Relaxed surfaces of CaSrO4 (C2/m)

Miller indices refer to the conventional cell with roughly a = 7.3 Å, b = 3.5 Å, c = 6.9 Å, beta = 118.3°. A slab's termination, or an adsorbate's site, needn't be the most stable one. Unless it was free, the lattice is the bulk crystal's, which may come from another functional.

A (100) slab (5 Ca, 20 O and 5 Sr atoms), relaxed in r2SCAN with the first 10 atoms held:
30
Lattice="3.3955 0 0 0 6.8395 0 0 0 30.3582" pbc="T T F"
O 1.698 5.059 12.537
O 1.698 1.851 12.61
O 0 0.089 14.399
O 0 3.722 14.472
Sr 1.698 1.848 15.179
Ca 1.698 5.268 15.179
O 0 6.815 15.886
O 0 3.607 15.959
O 1.698 1.845 17.748
O 1.698 5.478 17.822
O 0 3.408 7.713
O 0 0.169 7.751
Sr 1.698 5.183 8.517
Ca 1.698 1.782 8.559
O 0 3.371 9.218
O 0 0.163 9.252
O 1.698 1.967 11.125
O 1.698 5.191 11.053
Sr 0 0.094 11.836
Ca 0 3.518 11.807
Sr 0 3.602 18.523
Ca 0 0.179 18.551
O 1.698 1.73 19.233
O 1.698 5.345 19.306
O 0 0.326 21.141
O 0 3.534 21.106
Ca 1.698 1.915 21.799
Sr 1.698 5.353 21.842
O 0 0.288 22.645
O 0 3.528 22.607
